Relaxed surfaces of CsLiMg6B14F56 (P-3)

Miller indices refer to the conventional cell with roughly a = 12.7 Å, c = 8.7 Å. A slab's termination, or an adsorbate's site, needn't be the most stable one. Unless it was free, the lattice is the bulk crystal's, which may come from another functional.

A (0001) slab (56 B, 4 Cs, 224 F, 4 Li and 24 Mg atoms), relaxed in r2SCAN:
312
Lattice="12.7323 0 0 0 22.053 0 0 0 33.6478" pbc="T T F"
Cs 12.727 22.011 8.472
F 4.567 8.898 9.436
F 0.88 12.131 9.438
F 8.235 5.627 9.516
F 0.004 7.254 9.462
F 9.112 10.524 9.453
F 5.474 13.732 9.488
F 11.715 2.56 9.593
F 3.631 4.064 9.551
F 10.047 15.377 9.554
F 1.74 16.921 9.586
F 6.355 18.478 9.62
F 10.928 19.901 9.642
F 2.748 21.586 9.625
F 7.27 1.039 9.658
B 8.204 5.715 10.843
B 0.001 7.307 10.791
B 4.566 8.948 10.77
B 9.064 10.5 10.787
B 0.895 12.098 10.766
B 5.49 13.665 10.821
B 3.638 4.149 10.882
B 10.015 15.29 10.881
B 1.788 16.848 10.917
B 7.266 1.049 10.992
B 11.804 2.584 10.955
B 6.358 18.425 10.95
B 10.911 19.968 11.005
B 2.708 21.538 10.989
F 8.651 6.978 11.323
F 11.433 7.089 11.34
F 5.408 7.905 11.322
F 0.454 8.561 11.293
F 3.24 8.656 11.292
F 9.979 9.494 11.311
F 4.968 10.157 11.31
F 7.813 10.238 11.322
F 1.741 11.067 11.278
F 9.537 11.748 11.344
F 12.329 11.868 11.319
F 6.329 12.699 11.349
F 1.361 13.328 11.332
F 4.159 13.441 11.343
F 12.667 1.593 11.414
F 2.333 3.943 11.431
F 12.264 3.852 11.409
F 4.093 5.41 11.353
F 6.891 5.51 11.37
F 0.851 6.305 11.367
F 10.852 14.25 11.382
F 5.889 14.947 11.389
F 8.704 15.045 11.383
F 2.646 15.818 11.385
F 11.352 21.212 11.447
F 1.414 21.299 11.441
F 8.121 0.04 11.533
F 3.17 0.72 11.533
F 5.966 0.817 11.532
F 7.718 2.292 11.523
F 10.515 2.377 11.53
F 4.484 3.158 11.473
F 9.042 4.726 11.46
F 10.461 16.505 11.503
F 0.5 16.609 11.487
F 7.211 17.405 11.458
F 2.26 18.074 11.491
F 5.056 18.181 11.486
F 6.807 19.656 11.532
F 9.596 19.733 11.505
F 3.575 20.521 11.484
F 11.751 18.958 11.555
Mg 1.844 9.447 12.413
Li 6.366 11.026 12.378
Mg 5.462 6.342 12.48
Mg 9.999 7.909 12.452
Mg 10.888 12.582 12.477
Mg 2.748 14.147 12.487
Mg 7.252 15.727 12.547
Mg 0.905 4.736 12.564
Li 12.723 0.008 12.699
Mg 4.535 1.593 12.686
Mg 9.09 3.167 12.674
Mg 11.819 17.317 12.686
Mg 3.629 18.904 12.657
Mg 8.182 20.48 12.695
F 10.064 6.298 13.639
F 4.027 7.078 13.631
F 6.845 7.147 13.633
F 1.867 7.842 13.601
F 8.585 8.637 13.609
F 11.391 8.721 13.613
F 0.406 10.2 13.567
F 3.184 10.287 13.587
F 10.985 10.975 13.637
F 2.768 12.538 13.629
F 12.282 13.427 13.629
F 1.31 14.892 13.65
F 0.945 3.125 13.704
F 5.502 4.726 13.657
F 12.216 5.518 13.688
F 2.284 5.593 13.69
F 6.425 9.403 13.703
F 4.93 11.77 13.699
F 7.742 11.873 13.719
F 9.496 13.355 13.653
F 7.34 14.13 13.684
F 4.082 15.022 13.673
F 5.838 16.492 13.724
F 8.613 16.599 13.722
F 11.302 0.784 13.846
F 1.367 0.875 13.831
F 9.142 1.559 13.825
F 3.106 2.368 13.802
F 5.9 2.477 13.803
F 7.654 3.948 13.781
F 10.464 4.048 13.782
F 11.898 15.681 13.779
F 3.689 17.277 13.77
F 10.38 18.052 13.83
F 0.455 18.184 13.821
F 8.237 18.857 13.809
F 2.201 19.669 13.775
F 4.993 19.772 13.797
F 0.045 20.442 13.848
F 6.752 21.237 13.84
F 9.554 21.355 13.798
F 4.602 22.029 13.822
B 11.856 9.964 14.148
B 3.64 11.523 14.146
B 10.912 5.33 14.248
B 2.727 6.865 14.185
B 7.282 8.412 14.156
B 8.193 13.094 14.193
B 0.03 14.627 14.23
B 10.021 0.548 14.339
B 1.781 2.123 14.295
B 6.331 3.756 14.294
B 4.541 16.235 14.266
B 9.061 17.805 14.333
B 0.895 19.449 14.33
B 5.443 21.005 14.368
F 2.73 6.915 15.513
F 7.346 8.365 15.51
F 11.894 9.956 15.478
F 3.566 11.479 15.499
F 8.221 13.144 15.548
F 1.743 2.207 15.641
F 6.285 3.829 15.617
F 10.916 5.406 15.574
F 0.079 14.552 15.555
F 4.549 16.181 15.594
F 9.986 0.518 15.688
F 9.028 17.756 15.659
F 0.953 19.436 15.679
F 5.421 20.99 15.694
Cs 6.345 11.003 16.661
Cs 0.021 0.024 16.986
F 0.081 7.198 18.031
F 4.623 8.819 18.006
F 9.112 10.509 17.96
F 0.945 12.09 17.954
F 5.413 13.644 17.969
F 10.07 15.324 17.989
F 11.752 2.661 18.138
F 3.636 4.111 18.135
F 8.182 5.62 18.074
F 1.818 16.899 18.054
F 6.287 18.527 18.093
F 10.877 19.936 18.1
F 2.8 21.6 18.149
F 7.205 1.07 18.17
B 9.077 10.478 19.309
B 0.923 12.075 19.28
B 5.471 13.63 19.317
B 10.038 15.274 19.315
B 8.186 5.696 19.399
B 0.035 7.271 19.354
B 4.585 8.904 19.353
B 1.825 16.845 19.381
B 6.336 18.453 19.418
B 7.243 1.063 19.5
B 11.817 2.615 19.492
B 3.639 4.161 19.463
B 10.906 19.985 19.455
B 2.726 21.556 19.502
F 0.466 8.55 19.845
F 3.26 8.658 19.846
F 9.956 9.468 19.823
F 5 10.151 19.817
F 7.797 10.242 19.802
F 1.764 11.051 19.826
F 9.544 11.724 19.85
F 12.346 11.842 19.808
F 6.322 12.638 19.8
F 10.862 14.223 19.838
F 5.911 14.895 19.826
F 8.718 15.028 19.818
F 12.673 1.624 19.945
F 8.634 6.979 19.866
F 11.444 7.078 19.867
F 5.421 7.901 19.944
F 1.373 13.307 19.85
F 4.166 13.411 19.873
F 2.678 15.802 19.877
F 10.485 16.481 19.926
F 0.528 16.587 19.924
F 7.201 17.399 19.869
F 11.356 21.207 19.929
F 1.436 21.309 19.949
F 8.113 0.052 20.011
F 7.707 2.305 20.035
F 10.513 2.389 20.039
F 4.499 3.185 20.047
F 2.339 3.949 20.016
F 12.253 3.88 20.015
F 9.035 4.729 20.009
F 4.083 5.433 19.958
F 6.882 5.508 19.96
F 0.864 6.3 19.991
F 2.284 18.057 19.974
F 5.056 18.188 19.998
F 11.759 18.95 19.964
F 6.817 19.653 20.019
F 9.602 19.724 19.995
F 3.598 20.541 20.019
F 3.182 0.739 20.061
F 5.96 0.827 20.081
Li 6.376 11.019 20.949
Mg 10.008 7.859 20.974
Mg 1.831 9.434 20.962
Mg 10.916 12.599 20.953
Mg 2.738 14.176 20.991
Mg 7.279 15.762 20.961
Mg 5.461 6.29 21.084
Mg 11.846 17.353 21.1
Mg 4.522 1.579 21.234
Mg 9.1 3.117 21.195
Mg 0.905 4.685 21.168
Mg 3.618 18.933 21.161
Mg 8.211 20.497 21.171
Li 0 0.001 21.269
F 8.584 8.65 22.118
F 11.381 8.734 22.124
F 0.401 10.209 22.116
F 3.196 10.307 22.115
F 10.978 10.987 22.115
F 9.502 13.346 22.143
F 12.292 13.423 22.116
F 7.347 14.122 22.092
F 8.637 16.575 22.144
F 10.056 6.301 22.188
F 4.033 7.084 22.217
F 6.835 7.174 22.239
F 1.882 7.869 22.175
F 6.431 9.434 22.234
F 4.952 11.781 22.207
F 7.746 11.868 22.2
F 2.792 12.559 22.164
F 1.311 14.899 22.162
F 4.106 15.006 22.156
F 11.888 15.675 22.19
F 5.866 16.471 22.161
F 11.285 0.789 22.326
F 1.398 0.869 22.337
F 9.12 1.533 22.337
F 0.958 3.122 22.326
F 7.666 3.937 22.308
F 10.448 4.049 22.324
F 5.515 4.722 22.281
F 12.207 5.516 22.277
F 2.273 5.616 22.294
F 3.72 17.262 22.263
F 10.394 18.034 22.264
F 0.478 18.132 22.259
F 8.246 18.829 22.266
F 2.207 19.639 22.305
F 5.005 19.752 22.315
F 0.037 20.38 22.299
F 6.769 21.212 22.328
F 9.562 21.332 22.304
F 3.127 2.371 22.356
F 5.912 2.466 22.355
F 4.625 22.012 22.37
B 8.187 13.112 22.642
B 7.295 8.443 22.693
B 11.832 9.978 22.656
B 3.658 11.542 22.659
B 0.008 14.655 22.697
B 4.578 16.231 22.731
B 10.895 5.312 22.805
B 2.728 6.877 22.766
B 9.083 17.789 22.767
B 0.876 19.415 22.827
B 10.035 0.527 22.861
B 1.8 2.078 22.878
B 6.365 3.719 22.857
B 5.471 20.982 22.881
F 11.829 9.988 23.989
F 3.618 11.494 24.023
F 8.171 13.179 24.006
F 0.011 14.601 24.027
F 10.864 5.399 24.132
F 2.735 6.962 24.096
F 7.383 8.467 24.055
F 4.626 16.159 24.061
F 9.051 17.702 24.094
F 9.987 0.503 24.195
F 1.8 2.129 24.212
F 6.362 3.773 24.186
F 0.892 19.348 24.16
F 5.486 20.949 24.21
Cs 6.371 11.068 25.176

A (3-1-21) slab (42 B, 3 Cs, 168 F, 3 Li and 18 Mg atoms), relaxed in r2SCAN with the first 107 atoms held:
234
Lattice="15.3836 0 0 -4.4224 20.9936 0 0 0 29.6533" pbc="T T F"
F 4.301 4.083 12.623
F 8.082 7.064 12.627
F 11.823 10.108 12.641
F 0.218 13.071 12.632
F 3.96 16.102 12.642
F 0.507 1.127 12.664
F 7.72 19.099 12.656
B 1.384 9.846 12.831
B 5.138 12.873 12.829
B 8.884 15.851 12.841
B -2.73 18.881 12.831
B 5.473 0.865 12.856
B 9.234 3.877 12.862
B 12.968 6.86 12.851
B 1.304 2.204 13.038
Cs 12.961 3.04 12.95
B 5.065 5.216 13.044
B 8.531 20.215 13.049
B 8.845 8.193 13.069
B 12.616 11.223 13.059
B 0.978 14.201 13.071
B 4.731 17.229 13.069
F 10.03 4.954 13.236
F -1.604 7.975 13.244
F 6.237 1.998 13.277
F 2.155 10.973 13.258
F 5.897 14.003 13.268
F 9.676 16.967 13.259
F -1.967 20.011 13.274
F 0.583 3.204 13.596
F 4.313 6.158 13.603
F 8.032 9.121 13.625
F 11.887 12.167 13.646
F 3.986 18.164 13.646
F 12.213 0.149 13.698
F 0.222 15.122 13.658
F 2.311 1.735 13.945
F 6.065 4.719 13.938
F -1.759 10.697 13.926
F 1.994 13.692 13.937
F 5.741 16.717 13.944
F 9.539 19.685 13.92
F 4.78 0.393 14.014
F 8.536 3.402 14.02
F 12.348 6.34 13.982
F 9.819 7.749 13.957
F 0.703 9.362 13.992
F 4.466 12.366 13.986
F 8.206 15.376 14.007
F -3.377 18.356 13.997
Mg 2.995 0.102 14.828
Mg 6.769 3.102 14.841
Li 10.538 6.081 14.827
Mg -1.077 9.06 14.813
Mg 2.697 12.06 14.825
Mg 6.427 15.088 14.841
Mg 10.226 18.068 14.812
F 12.54 8.76 15.633
F 0.912 11.769 15.639
F 8.447 17.779 15.647
F 7.451 1.464 15.728
F 4.99 2.8 15.661
F 11.256 4.412 15.696
F 8.728 5.821 15.671
F -0.373 7.443 15.716
F 3.381 10.427 15.708
F 7.114 13.47 15.733
F 4.647 14.799 15.656
F 10.913 16.438 15.709
F -0.724 19.464 15.716
F -3.196 20.789 15.667
F 13.044 3.041 16.028
F 8.863 12.013 15.955
F -2.716 14.992 16.007
F 1.048 18.033 15.995
F 4.766 20.989 16.008
F 1.379 6.004 16.051
F 5.109 8.958 16.058
F 3.537 1.189 16.395
F 7.296 4.187 16.409
F 11.045 7.208 16.417
F -0.545 10.164 16.376
F 3.237 13.145 16.38
F 6.978 16.189 16.394
F 10.756 19.152 16.386
B 8.46 0.939 16.594
B 12.231 3.968 16.584
B 0.628 6.946 16.609
B 4.388 9.958 16.615
B 8.122 12.941 16.604
B 11.922 15.927 16.584
B 0.292 18.954 16.583
Cs 8.115 9.121 16.703
B 4.308 2.316 16.822
B 8.108 5.302 16.802
B 11.842 8.284 16.791
B 0.219 11.296 16.797
B 4 14.274 16.823
B 7.77 17.304 16.813
B -3.868 20.282 16.824
F 9.252 2.054 17.013
F 12.993 5.098 17.027
F 1.391 8.079 17.03
F 5.185 11.035 16.99
F 8.934 14.056 16.998
F -2.69 17.054 17.011
F 1.052 20.084 17.021
F 1.166 13.812 7.795
F 9.257 6.744 8.037
F 12.972 9.74 8.043
F 4.916 15.942 8.031
F 8.534 18.856 7.961
F 2.521 0.209 8.084
F 5.63 3.587 8.1
B 1.237 14.133 9.085
B 9.275 7.047 9.332
B 12.996 10.041 9.336
B 5.049 16.197 9.328
B 8.715 19.132 9.255
B 2.523 0.487 9.401
B 5.597 3.999 9.365
F 0.718 15.356 9.435
F 9.743 20.023 9.507
F 3.161 1.796 9.613
F 6.579 5.013 9.603
F 10.306 7.997 9.626
F -1.34 10.985 9.624
F 2.597 14.06 9.573
F 6.081 17.125 9.595
F 4.293 4.476 9.765
F 8.007 7.533 9.815
F 11.739 10.546 9.826
F 1.222 0.596 9.935
F 0.523 13.097 9.881
F 3.79 16.66 9.918
F 7.472 19.594 9.879
F 8.931 17.929 10.047
F 5.283 15.03 10.13
F 9.46 5.912 10.187
F 13.177 8.914 10.197
F -1.179 20.548 10.152
F 5.798 2.954 10.32
Cs 0.605 18.303 10.644
Li 10.873 20.719 10.946
Mg 3.82 2.935 11.034
Mg 7.572 5.945 11.053
Mg 11.284 8.961 11.069
Mg -0.386 11.936 11.076
Mg 3.49 14.962 11.069
Mg 7.199 17.982 11.058
F 2.027 2.705 11.893
F 5.779 5.72 11.912
F 9.511 8.756 11.929
F 0.393 10.376 11.919
F -2.102 11.748 11.914
F 1.676 14.747 11.938
F 5.419 17.751 11.936
F -3.692 19.3 11.929
F 9.162 20.756 11.936
F 4.477 1.331 11.975
F 8.216 4.323 11.958
F 11.945 7.368 11.986
F 4.105 13.357 11.961
F 7.857 16.365 11.977
F 13.711 5.934 12.194
F 2.117 8.913 12.236
F 5.893 11.959 12.227
F 9.611 14.911 12.244
F 9.961 2.878 12.301
F -1.884 17.955 12.297
F 1.802 20.892 12.297
F 11.111 9.285 17.339
F -0.554 12.24 17.329
F 15.176 0.209 17.405
F 3.558 3.249 17.395
F 7.364 6.229 17.448
F 3.187 15.203 17.351
F 7.038 18.255 17.385
F 7.761 0.427 17.724
F 5.333 1.822 17.685
F 11.558 3.403 17.713
F 9.132 4.79 17.659
F -0.097 6.432 17.726
F 12.858 7.838 17.688
F 3.651 9.446 17.727
F 1.219 10.822 17.68
F 7.492 12.399 17.71
F 4.993 13.835 17.686
F 11.226 15.41 17.711
F 8.792 16.799 17.669
F -0.404 18.417 17.703
F -2.834 19.796 17.676
Mg 5.99 0.216 18.637
Mg 9.777 3.195 18.609
Mg 13.506 6.223 18.624
Mg 9.458 15.181 18.62
Mg -2.174 18.182 18.62
Mg 1.902 9.226 18.665
Li 5.736 12.469 18.777
F 7.89 3.241 19.445
F -0.037 9.21 19.421
F 4.116 0.246 19.471
F 11.613 6.244 19.456
F 11.353 18.25 19.47
F 4.274 11.759 19.641
F 7.694 15.203 19.559
F 9.325 1.608 19.824
F 13.064 4.622 19.831
F 1.398 7.583 19.839
F 9.2 13.588 19.798
F -2.597 16.606 19.825
F 1.143 19.614 19.833
F 7.02 1.174 20.036
F 10.768 4.16 20.024
F -0.901 7.151 20.046
F 10.486 16.178 20.023
F -1.156 19.154 20.024
F 2.72 10.124 20.129
F 4.985 9.662 20.18
F 6.939 13.104 20.163
B 8.063 2.114 20.317
B 11.798 5.111 20.32
B 0.148 8.104 20.313
B 11.518 17.102 20.327
B -0.128 20.097 20.329
B 7.933 14.032 20.399
B 4.075 10.639 20.499
F 8.099 2.43 21.604
F 11.818 5.417 21.61
F 0.161 8.438 21.597
F 11.561 17.407 21.617
F -0.101 20.398 21.62
F 8.098 14.361 21.68
F 4.043 10.997 21.794

A (01-11) slab (28 B, 2 Cs, 112 F, 2 Li and 12 Mg atoms), relaxed in r2SCAN with the first 94 atoms held:
156
Lattice="12.7323 0 0 6.3662 14.0046 0 0 0 33.1255" pbc="T T F"
F 4.023 6.27 12.611
F 6.833 6.355 12.555
Cs 6.366 11.343 12.642
F 12.265 2.327 12.729
F 13.622 12.997 13
B 11.822 1.019 13.117
Mg 13.636 3.701 13.114
F 10.065 5.638 13.068
F 4.494 1.818 13.186
B 15.444 6.411 13.164
F 7.343 8.485 13.24
F 12.216 5.016 13.546
F 15 5.093 13.495
F 7.722 1.113 13.738
F 10.521 1.194 13.692
F 9.123 11.774 13.945
F 12.678 0.533 14.1
Mg 9.098 2.488 14.123
F 5.517 4.411 14.068
B 10.918 5.188 14.122
B 13.63 13.801 14.058
F 15.424 7.233 14.208
F 10.461 3.88 14.482
F 7.668 3.793 14.552
F 12.333 13.955 14.638
F 9.54 13.885 14.72
F 13.695 3.135 15.001
F 17.319 10.442 14.988
B 9.077 12.568 15.04
Mg 4.538 1.255 15.087
B 6.366 3.95 15.124
F 14.484 13.319 15.099
F 10.931 6.019 15.158
F 3.121 2.567 15.521
F 5.913 2.635 15.459
F 17.726 12.591 15.623
F 7.793 12.665 15.566
F 12.732 9.237 15.914
Li 0 0 16.041
F 9.144 1.93 16.02
B 17.298 11.327 16.012
B 1.801 2.678 16.07
F 9.954 12.075 16.062
F 6.366 4.768 16.169
F 11.305 1.339 16.517
F 1.373 1.413 16.459
F 13.185 11.37 16.623
F 15.977 11.438 16.561
F 8.167 7.986 16.924
F 4.614 0.685 16.984
B 10.021 1.437 17.042
B 12.732 10.055 16.959
Mg 14.561 12.749 16.995
F 1.78 3.562 17.095
F 5.403 10.87 17.081
F 6.766 0.05 17.444
F 9.558 0.119 17.363
F 11.43 10.212 17.53
F 8.638 10.124 17.601
F 3.675 6.772 17.875
B 5.469 0.204 18.025
B 8.18 8.817 17.96
F 13.582 9.594 18.014
Mg 10 11.517 17.96
F 6.42 13.472 17.983
F 9.976 2.23 18.138
F 11.377 12.892 18.344
F 8.578 12.811 18.391
F 6.883 8.989 18.537
F 4.098 8.911 18.588
F 11.756 5.52 18.842
B 3.655 7.593 18.918
F 14.604 12.187 18.896
F 9.034 8.366 19.014
Mg 5.463 10.304 18.968
B 7.276 12.986 18.965
F 5.476 1.007 19.082
Cs 12.732 2.661 19.44
F 16.756 11.592 19.409
F 6.833 11.678 19.353
F 12.265 7.65 19.527
F 15.075 7.735 19.471
F 7.256 4.316 19.798
B 11.822 6.342 19.915
Mg 13.636 9.023 19.912
F 10.065 10.961 19.866
F 4.494 7.141 19.984
B 15.444 11.734 19.962
F 7.343 13.808 20.038
F 12.216 10.339 20.344
F 15 10.416 20.293
F 7.722 6.436 20.536
F 10.521 6.517 20.489
F 2.756 3.093 20.743
F 4.531 5.932 8.108
F 13.058 5.362 9.273
B 4.124 5.984 9.373
F 12.45 3.152 9.564
F 10.785 7.33 9.641
F 3.011 5.102 9.651
F 3.488 7.257 9.692
F 13.04 7.886 9.962
F 8.259 2.733 10.068
B 12.549 4.342 10.134
Mg 14.417 6.522 10.164
F 5.145 5.703 10.295
B 11.684 8.143 10.41
F 11.408 9.439 10.354
F 11.334 4.812 10.682
F 8.685 4.878 10.748
F 3.715 1.464 11.061
B 8.213 3.566 11.106
F 13.517 4.365 11.225
Mg 10.017 6.253 11.237
F 6.402 8.169 11.196
F 6.884 3.747 11.595
F 8.566 7.502 11.556
F 11.558 7.552 11.7
F 4.142 3.594 11.79
F 11.758 0.198 12.035
B 3.683 2.279 12.116
F 14.608 6.842 12.061
F 9.006 3.117 12.199
Mg 5.476 5.007 12.194
B 7.246 7.685 12.154
F 2.351 2.439 12.617
F 5.528 9.673 20.838
B 7.353 5.063 20.918
F 12.688 5.845 20.875
B 10.907 10.481 20.933
Mg 9.091 7.729 21.049
F 15.428 12.569 20.992
F 10.442 9.188 21.234
F 7.662 9.076 21.418
F 6.015 5.242 21.515
F 3.183 5.179 21.613
Mg 4.576 6.482 21.809
F 13.857 8.406 21.756
B 2.674 3.814 21.915
F 8.204 4.616 21.858
B 6.344 9.215 21.941
F 10.916 11.314 21.964
F 14.039 4.001 22.258
F 5.889 7.903 22.269
F 15.973 7.772 22.425
Li 12.88 5.482 22.783
F 3.393 3.323 22.942
F 9.375 7.13 22.852
B 14.611 7.991 22.919
F 6.282 10.053 22.968
F 11.086 5.593 23.258
F 14.141 6.75 23.323
F 11.496 7.815 23.406
B 10.562 6.849 23.701
F 14.614 8.935 23.856
F 10.16 6.796 24.982
